Relaxed crystal structures

Hf4Sn2CN (P-3m1), relaxed in r2SCAN:
{"group": "P-3m1", "cell": {"a": 3.293, "c": 14.441}, "sites": [["Hf", "2d", "1/3", "2/3", 0.0859], ["Hf", "2d", "1/3", "2/3", 0.4147], ["Sn", "2d", "1/3", "2/3", 0.7485], ["C", "1a", 0, 0, 0], ["N", "1b", 0, 0, 0.5]]}

Hf4Sn2CN (P-3m1), relaxed in PBEsol:
{"group": "P-3m1", "cell": {"a": 3.267, "c": 14.376}, "sites": [["Hf", "2d", "1/3", "2/3", 0.0862], ["Hf", "2d", "1/3", "2/3", 0.415], ["Sn", "2d", "1/3", "2/3", 0.7485], ["C", "1a", 0, 0, 0], ["N", "1b", 0, 0, 0.5]]}

Hf4In2CN (P-3m1), relaxed in r2SCAN:
{"group": "P-3m1", "cell": {"a": 3.281, "c": 14.72}, "sites": [["Hf", "2d", "1/3", "2/3", 0.0836], ["Hf", "2d", "1/3", "2/3", 0.4172], ["In", "2d", "1/3", "2/3", 0.7485], ["C", "1a", 0, 0, 0], ["N", "1b", 0, 0, 0.5]]}
